Relaxed structures from a DFT study of the reaction Sn (adatom) + Ge (top layer) → Sn (top layer) + Ge (adatom) (incorporation of an adatom) on clean Ge(001)-2×1

They can include metastable forms and reference structures, such as a clean host or a free molecule. Learned potentials proposed many of the starting structures, and made any amorphous part.

A slab (Ge112H32Sn), relaxed in r2SCAN+rVV10 with the first 64 atoms held:
145
Lattice="16.001 0 0 0 16.001 0 0 0 25" pbc="T T F"
H 2 0.829 6
H 6 0.829 6
H 10.001 0.829 6
H 14.001 0.829 6
H 2 3.171 6
H 6 3.171 6
H 10.001 3.171 6
H 14.001 3.171 6
H 2 4.829 6
H 6 4.829 6
H 10.001 4.829 6
H 14.001 4.829 6
H 2 7.171 6
H 6 7.171 6
H 10.001 7.171 6
H 14.001 7.171 6
H 2 8.83 6
H 6 8.83 6
H 10.001 8.83 6
H 14.001 8.83 6
H 2 11.172 6
H 6 11.172 6
H 10.001 11.172 6
H 14.001 11.172 6
H 2 12.83 6
H 6 12.83 6
H 10.001 12.83 6
H 14.001 12.83 6
H 2 15.172 6
H 6 15.172 6
H 10.001 15.172 6
H 14.001 15.172 6
Ge 2 2 7
Ge 6 2 7
Ge 10.001 2 7
Ge 14.001 2 7
Ge 2 6 7
Ge 6 6 7
Ge 10.001 6 7
Ge 14.001 6 7
Ge 2 10.001 7
Ge 6 10.001 7
Ge 10.001 10.001 7
Ge 14.001 10.001 7
Ge 2 14.001 7
Ge 6 14.001 7
Ge 10.001 14.001 7
Ge 14.001 14.001 7
Ge 0 2 8.414
Ge 4 2 8.414
Ge 8.001 2 8.414
Ge 12.001 2 8.414
Ge 0 6 8.414
Ge 4 6 8.414
Ge 8.001 6 8.414
Ge 12.001 6 8.414
Ge 0 10.001 8.414
Ge 4 10.001 8.414
Ge 8.001 10.001 8.414
Ge 12.001 10.001 8.414
Ge 0 14.001 8.414
Ge 4 14.001 8.414
Ge 8.001 14.001 8.414
Ge 12.001 14.001 8.414
Ge 4.014 -0.001 9.823
Ge 7.946 0.007 9.835
Ge 12.014 0.004 9.83
Ge 15.938 0.001 9.826
Ge 0.004 3.991 9.806
Ge 4.056 3.997 9.816
Ge 7.975 3.994 9.818
Ge 12.051 4 9.819
Ge 4.014 8.003 9.821
Ge 7.935 8.004 9.824
Ge 12.012 8.001 9.822
Ge 15.952 8.01 9.808
Ge 4.063 12.003 9.821
Ge 8.005 11.998 9.842
Ge 12.052 11.999 9.837
Ge 15.978 11.997 9.834
Ge 2.033 4.003 11.146
Ge 10.014 4.012 11.142
Ge 1.97 8.004 11.139
Ge 9.967 8.044 11.145
Ge 2.031 12.001 11.142
Ge 1.97 15.999 11.145
Ge 9.978 0.017 11.173
Ge 10.042 11.972 11.202
Ge 6.017 3.992 11.317
Ge 14.045 3.971 11.277
Ge 5.965 8.011 11.326
Ge 13.991 8.033 11.292
Ge 6.03 12.004 11.323
Ge 14.016 11.98 11.348
Ge 5.97 15.998 11.331
Ge 13.969 15.99 11.337
Ge 2.009 2 12.53
Ge 1.975 6.005 12.531
Ge 9.888 6.027 12.492
Ge 2.003 10.001 12.532
Ge 2.003 14 12.535
Ge 10.03 2.043 12.574
Ge 10.046 9.971 12.625
Ge 10.003 14.011 12.556
Ge 14.056 5.992 12.654
Ge 5.994 1.997 12.79
Ge 14.03 2.002 12.784
Ge 5.957 5.994 12.756
Ge 6.008 10.016 12.787
Ge 13.972 9.983 12.834
Ge 6.006 14.001 12.794
Ge 14.004 13.987 12.798
Ge 11.921 5.971 13.831
Ge 8.083 1.844 14.142
Ge 0.101 1.863 14.126
Ge 3.91 2.131 14.135
Ge 3.889 5.875 14.115
Ge 0.049 6.124 14.118
Ge 8.012 6.144 14.115
Ge 0.085 9.86 14.12
Ge 8.075 9.907 14.146
Ge 3.917 10.13 14.123
Ge 11.926 13.834 14.148
Ge 3.918 13.869 14.13
Ge 0.092 14.117 14.131
Ge 8.088 14.147 14.147
Ge 11.969 2.088 14.167
Ge 11.91 9.976 14.245
Ge 0.966 4.003 14.908
Ge 8.873 4.014 14.874
Ge 3.001 8.004 14.912
Ge 0.989 11.984 14.917
Ge 9 12.02 14.895
Ge 3.015 15.996 14.917
Ge 11.025 15.958 14.964
Ge 11.241 7.862 15.437
Ge 11.305 4.119 15.488
Ge 3.358 4.012 15.738
Ge 0.599 7.989 15.735
Ge 3.379 11.996 15.74
Ge 11.366 11.958 15.749
Ge 0.625 15.992 15.742
Ge 8.629 15.999 15.764
Sn 8.545 7.986 16.019
Ge 12.773 6.085 16.267

A slab (Ge112H32Sn), relaxed in r2SCAN+rVV10 with the first 64 atoms held:
145
Lattice="16.001 0 0 0 16.001 0 0 0 25" pbc="T T F"
H 2 0.829 6
H 6 0.829 6
H 10.001 0.829 6
H 14.001 0.829 6
H 2 3.171 6
H 6 3.171 6
H 10.001 3.171 6
H 14.001 3.171 6
H 2 4.829 6
H 6 4.829 6
H 10.001 4.829 6
H 14.001 4.829 6
H 2 7.171 6
H 6 7.171 6
H 10.001 7.171 6
H 14.001 7.171 6
H 2 8.83 6
H 6 8.83 6
H 10.001 8.83 6
H 14.001 8.83 6
H 2 11.172 6
H 6 11.172 6
H 10.001 11.172 6
H 14.001 11.172 6
H 2 12.83 6
H 6 12.83 6
H 10.001 12.83 6
H 14.001 12.83 6
H 2 15.172 6
H 6 15.172 6
H 10.001 15.172 6
H 14.001 15.172 6
Ge 2 2 7
Ge 6 2 7
Ge 10.001 2 7
Ge 14.001 2 7
Ge 2 6 7
Ge 6 6 7
Ge 10.001 6 7
Ge 14.001 6 7
Ge 2 10.001 7
Ge 6 10.001 7
Ge 10.001 10.001 7
Ge 14.001 10.001 7
Ge 2 14.001 7
Ge 6 14.001 7
Ge 10.001 14.001 7
Ge 14.001 14.001 7
Ge 0 2 8.414
Ge 4 2 8.414
Ge 8.001 2 8.414
Ge 12.001 2 8.414
Ge 0 6 8.414
Ge 4 6 8.414
Ge 8.001 6 8.414
Ge 12.001 6 8.414
Ge 0 10.001 8.414
Ge 4 10.001 8.414
Ge 8.001 10.001 8.414
Ge 12.001 10.001 8.414
Ge 0 14.001 8.414
Ge 4 14.001 8.414
Ge 8.001 14.001 8.414
Ge 12.001 14.001 8.414
Ge 4.008 0.002 9.818
Ge 7.929 0.003 9.821
Ge 12.009 -0.001 9.823
Ge 15.947 0.009 9.809
Ge 4.061 3.999 9.82
Ge 8.003 4.001 9.842
Ge 12.05 4 9.839
Ge 15.976 3.994 9.835
Ge 4.021 8 9.825
Ge 7.949 8.007 9.837
Ge 12.017 8.004 9.829
Ge 15.939 8.002 9.825
Ge 0.008 11.992 9.804
Ge 4.059 12.002 9.816
Ge 7.981 11.993 9.821
Ge 12.052 11.999 9.82
Ge 1.965 0.003 11.14
Ge 9.958 0.041 11.141
Ge 2.03 3.998 11.143
Ge 1.973 7.998 11.141
Ge 2.036 12.004 11.145
Ge 10.039 3.996 11.206
Ge 9.986 8.013 11.173
Ge 10.019 11.994 11.154
Ge 5.956 0.013 11.318
Ge 13.987 0.029 11.296
Ge 6.027 3.995 11.32
Ge 14.014 3.97 11.35
Ge 5.976 7.998 11.337
Ge 13.971 7.99 11.336
Ge 6.019 12.006 11.316
Ge 14.05 11.975 11.272
Ge 1.997 1.999 12.535
Ge 2.002 6 12.532
Ge 2.01 9.999 12.526
Ge 1.977 14.005 12.531
Ge 9.899 14.018 12.491
Ge 10.038 1.986 12.604
Ge 9.997 6.031 12.58
Ge 10.033 10.016 12.588
Ge 14.061 13.99 12.658
Ge 6.007 2.004 12.789
Ge 13.961 1.973 12.845
Ge 6.003 5.986 12.785
Ge 14.01 5.982 12.789
Ge 5.992 10.014 12.779
Ge 14.036 10.01 12.778
Ge 5.963 14.011 12.764
Ge 11.929 13.969 13.842
Ge 8.079 1.835 14.143
Ge 0.079 1.857 14.128
Ge 3.915 2.129 14.124
Ge 11.941 5.84 14.146
Ge 3.918 5.865 14.124
Ge 0.093 6.116 14.126
Ge 0.105 9.865 14.122
Ge 8.073 9.921 14.128
Ge 3.913 10.136 14.128
Ge 3.891 13.881 14.116
Ge 0.055 14.126 14.123
Ge 8.024 14.227 14.12
Ge 11.88 1.973 14.241
Ge 8.067 6.081 14.152
Ge 11.984 10.095 14.172
Ge 2.999 0.006 14.916
Ge 0.987 3.983 14.914
Ge 8.991 3.953 14.89
Ge 3.022 7.997 14.908
Ge 0.974 12.004 14.906
Ge 8.864 12.087 14.865
Ge 11.122 7.963 15.029
Ge 11.092 15.872 15.4
Ge 11.286 12.127 15.493
Ge 3.377 3.997 15.738
Ge 11.356 3.957 15.738
Ge 0.629 7.992 15.737
Ge 3.366 12.013 15.735
Ge 0.598 15.989 15.744
Ge 8.557 15.997 15.793
Sn 8.554 8.008 16.01
Ge 12.649 14.157 16.303

A slab (Ge112H32Sn), relaxed in r2SCAN+rVV10 with the first 64 atoms held:
145
Lattice="16.001 0 0 0 16.001 0 0 0 25" pbc="T T F"
H 2 0.829 6
H 6 0.829 6
H 10.001 0.829 6
H 14.001 0.829 6
H 2 3.171 6
H 6 3.171 6
H 10.001 3.171 6
H 14.001 3.171 6
H 2 4.829 6
H 6 4.829 6
H 10.001 4.829 6
H 14.001 4.829 6
H 2 7.171 6
H 6 7.171 6
H 10.001 7.171 6
H 14.001 7.171 6
H 2 8.83 6
H 6 8.83 6
H 10.001 8.83 6
H 14.001 8.83 6
H 2 11.172 6
H 6 11.172 6
H 10.001 11.172 6
H 14.001 11.172 6
H 2 12.83 6
H 6 12.83 6
H 10.001 12.83 6
H 14.001 12.83 6
H 2 15.172 6
H 6 15.172 6
H 10.001 15.172 6
H 14.001 15.172 6
Ge 2 2 7
Ge 6 2 7
Ge 10.001 2 7
Ge 14.001 2 7
Ge 2 6 7
Ge 6 6 7
Ge 10.001 6 7
Ge 14.001 6 7
Ge 2 10.001 7
Ge 6 10.001 7
Ge 10.001 10.001 7
Ge 14.001 10.001 7
Ge 2 14.001 7
Ge 6 14.001 7
Ge 10.001 14.001 7
Ge 14.001 14.001 7
Ge 0 2 8.414
Ge 4 2 8.414
Ge 8.001 2 8.414
Ge 12.001 2 8.414
Ge 0 6 8.414
Ge 4 6 8.414
Ge 8.001 6 8.414
Ge 12.001 6 8.414
Ge 0 10.001 8.414
Ge 4 10.001 8.414
Ge 8.001 10.001 8.414
Ge 12.001 10.001 8.414
Ge 0 14.001 8.414
Ge 4 14.001 8.414
Ge 8.001 14.001 8.414
Ge 12.001 14.001 8.414
Ge 4.062 0 9.821
Ge 7.991 0.002 9.828
Ge 12.057 0.002 9.829
Ge 15.981 0.003 9.834
Ge 4.012 3.998 9.819
Ge 7.932 3.996 9.82
Ge 12.006 4.001 9.824
Ge 15.951 3.994 9.811
Ge 4.068 8.002 9.826
Ge 7.969 8.006 9.819
Ge 12.036 7.997 9.825
Ge 15.998 8.006 9.815
Ge 4.029 11.998 9.828
Ge 7.954 11.997 9.835
Ge 12.013 12.001 9.825
Ge 15.946 12.001 9.824
Ge 2.033 0.002 11.146
Ge 1.97 3.998 11.143
Ge 9.962 3.995 11.146
Ge 2.034 8.004 11.145
Ge 1.978 12.003 11.142
Ge 10.032 0.01 11.164
Ge 10.001 8.009 11.15
Ge 9.988 11.989 11.173
Ge 14.017 0.009 11.346
Ge 5.963 3.996 11.322
Ge 13.985 3.975 11.298
Ge 6.025 8.005 11.345
Ge 14.029 8.015 11.291
Ge 5.986 11.989 11.343
Ge 13.972 12.017 11.324
Ge 6.028 15.997 11.323
Ge 2.005 2.003 12.538
Ge 1.993 6 12.528
Ge 9.777 6.002 12.499
Ge 2.017 10.006 12.534
Ge 2.002 14.001 12.532
Ge 9.993 14.003 12.543
Ge 10.014 2.014 12.554
Ge 9.965 9.984 12.566
Ge 14.079 5.998 12.702
Ge 6.01 1.995 12.775
Ge 13.992 2.015 12.819
Ge 6 5.986 12.784
Ge 6.052 10 12.828
Ge 14.045 10.002 12.769
Ge 6.006 14 12.788
Ge 13.996 14.005 12.806
Ge 11.877 5.999 13.794
Ge 3.928 1.868 14.126
Ge 0.091 2.131 14.132
Ge 8.088 2.147 14.121
Ge 0.094 5.868 14.142
Ge 3.91 6.123 14.11
Ge 3.936 9.868 14.125
Ge 11.952 10.013 14.112
Ge 0.108 10.136 14.133
Ge 0.091 13.872 14.129
Ge 8.083 13.887 14.14
Ge 3.917 14.126 14.124
Ge 11.902 14.165 14.139
Ge 11.887 1.905 14.159
Ge 8.016 5.942 14.201
Ge 8.142 10.015 14.192
Ge 0.993 0.001 14.915
Ge 8.98 0.022 14.899
Ge 3.024 3.995 14.916
Ge 0.998 8.002 14.916
Ge 3.025 11.994 14.915
Ge 10.927 12.075 14.976
Ge 11.026 4.055 15.141
Ge 11.081 7.942 15.136
Ge 8.49 4.026 15.747
Ge 3.388 7.993 15.732
Ge 0.632 12.007 15.749
Ge 8.552 11.989 15.719
Ge 3.383 15.998 15.737
Ge 11.358 0.025 15.761
Ge 0.627 3.992 15.751
Sn 8.388 7.94 15.963
Ge 11.819 5.996 16.486

A slab (Ge112H32Sn), relaxed in r2SCAN+rVV10 with the first 64 atoms held:
145
Lattice="16.001 0 0 0 16.001 0 0 0 25" pbc="T T F"
H 2 0.829 6
H 6 0.829 6
H 10.001 0.829 6
H 14.001 0.829 6
H 2 3.171 6
H 6 3.171 6
H 10.001 3.171 6
H 14.001 3.171 6
H 2 4.829 6
H 6 4.829 6
H 10.001 4.829 6
H 14.001 4.829 6
H 2 7.171 6
H 6 7.171 6
H 10.001 7.171 6
H 14.001 7.171 6
H 2 8.83 6
H 6 8.83 6
H 10.001 8.83 6
H 14.001 8.83 6
H 2 11.172 6
H 6 11.172 6
H 10.001 11.172 6
H 14.001 11.172 6
H 2 12.83 6
H 6 12.83 6
H 10.001 12.83 6
H 14.001 12.83 6
H 2 15.172 6
H 6 15.172 6
H 10.001 15.172 6
H 14.001 15.172 6
Ge 2 2 7
Ge 6 2 7
Ge 10.001 2 7
Ge 14.001 2 7
Ge 2 6 7
Ge 6 6 7
Ge 10.001 6 7
Ge 14.001 6 7
Ge 2 10.001 7
Ge 6 10.001 7
Ge 10.001 10.001 7
Ge 14.001 10.001 7
Ge 2 14.001 7
Ge 6 14.001 7
Ge 10.001 14.001 7
Ge 14.001 14.001 7
Ge 0 2 8.414
Ge 4 2 8.414
Ge 8.001 2 8.414
Ge 12.001 2 8.414
Ge 0 6 8.414
Ge 4 6 8.414
Ge 8.001 6 8.414
Ge 12.001 6 8.414
Ge 0 10.001 8.414
Ge 4 10.001 8.414
Ge 8.001 10.001 8.414
Ge 12.001 10.001 8.414
Ge 0 14.001 8.414
Ge 4 14.001 8.414
Ge 8.001 14.001 8.414
Ge 12.001 14.001 8.414
Ge 7.942 0 9.818
Ge 4.05 4.008 9.806
Ge 7.995 4.003 9.827
Ge 12.064 4.005 9.826
Ge 15.992 4.002 9.817
Ge 4.03 7.995 9.838
Ge 7.946 7.999 9.837
Ge 12.003 7.997 9.837
Ge 15.94 8.001 9.821
Ge 4.061 12.004 9.822
Ge 7.99 12.004 9.834
Ge 12.049 12.006 9.838
Ge 15.985 12.002 9.821
Ge 3.99 15.991 9.804
Ge 12.022 15.994 9.819
Ge 15.937 15.999 9.819
Ge 1.962 0.001 11.146
Ge 9.979 0.005 11.137
Ge 2.032 4.004 11.139
Ge 1.971 7.999 11.142
Ge 2.028 11.999 11.141
Ge 10.039 4.058 11.163
Ge 9.966 7.978 11.186
Ge 10.022 12.003 11.19
Ge 13.977 0.001 11.324
Ge 6.01 4.026 11.289
Ge 14.043 4.009 11.315
Ge 13.974 8.002 11.324
Ge 6.027 11.997 11.329
Ge 14.03 12.001 11.325
Ge 5.947 15.973 11.276
Ge 5.991 7.976 11.361
Ge 2.021 2.004 12.528
Ge 10.099 2.02 12.486
Ge 2.003 6 12.536
Ge 1.999 10 12.53
Ge 1.989 13.999 12.531
Ge 9.954 6.008 12.633
Ge 9.996 9.985 12.568
Ge 9.959 14.04 12.578
Ge 5.938 1.988 12.658
Ge 14.035 2.008 12.766
Ge 6.034 5.963 12.838
Ge 13.998 6.002 12.779
Ge 5.993 10.004 12.791
Ge 14.001 10.005 12.783
Ge 5.967 14.008 12.785
Ge 14.005 14 12.785
Ge 8.071 1.94 13.835
Ge 0.108 1.88 14.114
Ge 3.941 2.126 14.122
Ge 11.967 2.19 14.115
Ge 3.92 5.857 14.126
Ge 11.937 5.859 14.143
Ge 0.083 6.128 14.121
Ge 0.085 9.871 14.121
Ge 8.063 9.892 14.141
Ge 3.907 10.123 14.126
Ge 11.926 10.116 14.136
Ge 3.895 13.866 14.129
Ge 11.915 13.87 14.131
Ge 0.084 14.133 14.133
Ge 8.02 14.12 14.186
Ge 8.092 5.937 14.255
Ge 3.024 0.005 14.908
Ge 11.147 0.042 14.907
Ge 0.999 4.006 14.915
Ge 3.014 7.986 14.91
Ge 0.981 11.998 14.914
Ge 8.982 12.001 14.934
Ge 11.104 7.982 14.979
Ge 8.91 3.843 15.369
Ge 8.718 0.129 15.503
Ge 0.63 0.013 15.736
Ge 3.399 3.99 15.743
Ge 0.622 7.998 15.731
Ge 3.372 11.993 15.743
Ge 11.378 11.998 15.74
Ge 11.441 3.989 15.775
Sn 8.571 7.972 16.011
Ge 7.353 2.153 16.299

A slab (Ge112H32Sn), relaxed in r2SCAN+rVV10 with the first 64 atoms held:
145
Lattice="16.001 0 0 0 16.001 0 0 0 25" pbc="T T F"
H 2 0.829 6
H 6 0.829 6
H 10.001 0.829 6
H 14.001 0.829 6
H 2 3.171 6
H 6 3.171 6
H 10.001 3.171 6
H 14.001 3.171 6
H 2 4.829 6
H 6 4.829 6
H 10.001 4.829 6
H 14.001 4.829 6
H 2 7.171 6
H 6 7.171 6
H 10.001 7.171 6
H 14.001 7.171 6
H 2 8.83 6
H 6 8.83 6
H 10.001 8.83 6
H 14.001 8.83 6
H 2 11.172 6
H 6 11.172 6
H 10.001 11.172 6
H 14.001 11.172 6
H 2 12.83 6
H 6 12.83 6
H 10.001 12.83 6
H 14.001 12.83 6
H 2 15.172 6
H 6 15.172 6
H 10.001 15.172 6
H 14.001 15.172 6
Ge 2 2 7
Ge 6 2 7
Ge 10.001 2 7
Ge 14.001 2 7
Ge 2 6 7
Ge 6 6 7
Ge 10.001 6 7
Ge 14.001 6 7
Ge 2 10.001 7
Ge 6 10.001 7
Ge 10.001 10.001 7
Ge 14.001 10.001 7
Ge 2 14.001 7
Ge 6 14.001 7
Ge 10.001 14.001 7
Ge 14.001 14.001 7
Ge 0 2 8.414
Ge 4 2 8.414
Ge 8.001 2 8.414
Ge 12.001 2 8.414
Ge 0 6 8.414
Ge 4 6 8.414
Ge 8.001 6 8.414
Ge 12.001 6 8.414
Ge 0 10.001 8.414
Ge 4 10.001 8.414
Ge 8.001 10.001 8.414
Ge 12.001 10.001 8.414
Ge 0 14.001 8.414
Ge 4 14.001 8.414
Ge 8.001 14.001 8.414
Ge 12.001 14.001 8.414
Ge 4.051 0.009 9.808
Ge 7.99 0 9.822
Ge 12.071 0.003 9.819
Ge 15.991 0.003 9.82
Ge 4.024 3.994 9.834
Ge 7.951 4.001 9.839
Ge 12.006 3.998 9.835
Ge 15.94 4 9.821
Ge 4.065 8.001 9.83
Ge 7.985 8.006 9.832
Ge 12.045 8.007 9.842
Ge 15.981 8 9.824
Ge 3.991 11.992 9.804
Ge 7.949 11.999 9.821
Ge 12.024 11.994 9.819
Ge 15.941 12 9.817
Ge 2.033 0.004 11.141
Ge 10.042 0.043 11.138
Ge 1.97 3.998 11.143
Ge 2.027 7.998 11.142
Ge 1.963 12.001 11.146
Ge 9.987 12.003 11.146
Ge 9.973 3.983 11.19
Ge 10.01 8.017 11.19
Ge 6.011 0.03 11.293
Ge 14.041 0.014 11.32
Ge 5.985 3.97 11.349
Ge 13.974 3.999 11.323
Ge 6.037 7.99 11.347
Ge 14.025 7.998 11.333
Ge 5.949 11.977 11.272
Ge 13.981 12.005 11.319
Ge 2.002 1.999 12.538
Ge 1.994 5.999 12.531
Ge 1.986 9.998 12.53
Ge 2.022 14.005 12.53
Ge 10.104 14.024 12.483
Ge 9.966 1.985 12.598
Ge 9.987 6.005 12.568
Ge 9.951 10.043 12.596
Ge 5.94 13.992 12.659
Ge 6.038 1.972 12.841
Ge 13.992 2.008 12.789
Ge 5.988 5.976 12.799
Ge 13.99 5.993 12.789
Ge 5.961 10.016 12.784
Ge 14.001 10.008 12.78
Ge 14.036 14.009 12.766
Ge 8.076 13.988 13.832
Ge 3.921 1.858 14.129
Ge 11.917 1.861 14.14
Ge 0.082 2.129 14.124
Ge 8.062 5.736 14.134
Ge 0.078 5.867 14.125
Ge 3.901 6.118 14.128
Ge 3.891 9.868 14.127
Ge 11.923 9.872 14.14
Ge 0.08 10.134 14.131
Ge 0.109 13.881 14.114
Ge 3.944 14.128 14.123
Ge 11.97 14.199 14.114
Ge 8.121 1.953 14.229
Ge 11.917 6.126 14.155
Ge 8.005 10.173 14.182
Ge 0.999 0.007 14.916
Ge 3.008 3.984 14.916
Ge 11.001 3.983 14.917
Ge 0.975 7.998 14.911
Ge 3.023 12.008 14.908
Ge 11.138 12.053 14.897
Sn 9.017 7.951 15.168
Ge 8.913 15.875 15.378
Ge 8.708 12.171 15.496
Ge 8.629 3.901 15.747
Ge 0.618 3.997 15.739
Ge 3.368 7.994 15.741
Ge 0.63 12.014 15.735
Ge 3.4 15.991 15.744
Ge 11.656 8.006 15.833
Ge 11.444 15.996 15.779
Ge 7.346 14.187 16.293

A slab (Ge112H32Sn), relaxed in r2SCAN+rVV10 with the first 64 atoms held:
145
Lattice="16.001 0 0 0 16.001 0 0 0 25" pbc="T T F"
H 2 0.829 6
H 6 0.829 6
H 10.001 0.829 6
H 14.001 0.829 6
H 2 3.171 6
H 6 3.171 6
H 10.001 3.171 6
H 14.001 3.171 6
H 2 4.829 6
H 6 4.829 6
H 10.001 4.829 6
H 14.001 4.829 6
H 2 7.171 6
H 6 7.171 6
H 10.001 7.171 6
H 14.001 7.171 6
H 2 8.83 6
H 6 8.83 6
H 10.001 8.83 6
H 14.001 8.83 6
H 2 11.172 6
H 6 11.172 6
H 10.001 11.172 6
H 14.001 11.172 6
H 2 12.83 6
H 6 12.83 6
H 10.001 12.83 6
H 14.001 12.83 6
H 2 15.172 6
H 6 15.172 6
H 10.001 15.172 6
H 14.001 15.172 6
Ge 2 2 7
Ge 6 2 7
Ge 10.001 2 7
Ge 14.001 2 7
Ge 2 6 7
Ge 6 6 7
Ge 10.001 6 7
Ge 14.001 6 7
Ge 2 10.001 7
Ge 6 10.001 7
Ge 10.001 10.001 7
Ge 14.001 10.001 7
Ge 2 14.001 7
Ge 6 14.001 7
Ge 10.001 14.001 7
Ge 14.001 14.001 7
Ge 0 2 8.414
Ge 4 2 8.414
Ge 8.001 2 8.414
Ge 12.001 2 8.414
Ge 0 6 8.414
Ge 4 6 8.414
Ge 8.001 6 8.414
Ge 12.001 6 8.414
Ge 0 10.001 8.414
Ge 4 10.001 8.414
Ge 8.001 10.001 8.414
Ge 12.001 10.001 8.414
Ge 0 14.001 8.414
Ge 4 14.001 8.414
Ge 8.001 14.001 8.414
Ge 12.001 14.001 8.414
Ge 4.062 -0.001 9.825
Ge 15.986 0.001 9.823
Ge 4.024 4.004 9.834
Ge 7.949 4.003 9.836
Ge 12.004 4.001 9.836
Ge 15.941 3.999 9.821
Ge 4.054 7.992 9.812
Ge 7.993 8.001 9.827
Ge 12.062 7.999 9.829
Ge 15.988 7.998 9.819
Ge 3.991 12.011 9.804
Ge 7.948 11.999 9.821
Ge 12.02 12.004 9.82
Ge 15.94 12.003 9.817
Ge 7.985 15.998 9.828
Ge 12.057 15.995 9.832
Ge 2.029 0.004 11.143
Ge 1.97 4.003 11.144
Ge 2.032 7.999 11.139
Ge 1.963 12.001 11.145
Ge 9.983 11.98 11.15
Ge 9.968 4.021 11.187
Ge 10.034 7.965 11.164
Ge 10.023 15.988 11.163
Ge 6.029 0.011 11.335
Ge 14.031 0.001 11.33
Ge 5.985 4.023 11.348
Ge 13.975 3.996 11.321
Ge 6.017 7.974 11.301
Ge 14.038 7.989 11.323
Ge 5.95 12.031 11.273
Ge 13.979 12.002 11.319
Ge 1.999 2.003 12.534
Ge 10.002 1.99 12.548
Ge 2.002 6.003 12.535
Ge 2.017 9.998 12.529
Ge 10.074 9.981 12.537
Ge 1.992 14.004 12.53
Ge 9.962 6.011 12.613
Ge 9.969 13.966 12.553
Ge 5.933 10.02 12.659
Ge 5.996 2.012 12.796
Ge 13.997 2 12.79
Ge 6.031 6.017 12.839
Ge 13.996 5.986 12.784
Ge 14.031 9.999 12.763
Ge 5.969 14 12.783
Ge 14.007 14 12.783
Ge 8.035 10.096 13.885
Ge 3.908 1.882 14.131
Ge 11.914 1.873 14.138
Ge 0.083 2.128 14.126
Ge 8.079 2.16 14.138
Ge 0.083 5.868 14.123
Ge 3.918 6.142 14.128
Ge 11.932 6.132 14.145
Ge 11.983 9.798 14.14
Ge 3.938 9.877 14.119
Ge 0.103 10.12 14.113
Ge 0.086 13.865 14.132
Ge 3.897 14.138 14.129
Ge 11.91 14.125 14.113
Ge 8.103 5.957 14.23
Ge 8.042 13.947 14.152
Ge 0.981 -0.001 14.914
Ge 8.992 0.056 14.946
Ge 3.011 4.015 14.915
Ge 11.007 4.008 14.918
Ge 0.994 7.992 14.913
Ge 3.024 11.998 14.908
Ge 11.16 11.953 14.916
Ge 8.731 11.957 15.485
Sn 8.948 8.114 15.624
Ge 3.372 0.009 15.744
Ge 0.621 4.001 15.738
Ge 8.631 4.01 15.747
Ge 3.397 8.013 15.741
Ge 0.63 11.985 15.736
Ge 11.392 15.992 15.745
Ge 11.691 7.984 15.832
Ge 7.27 10.076 16.343
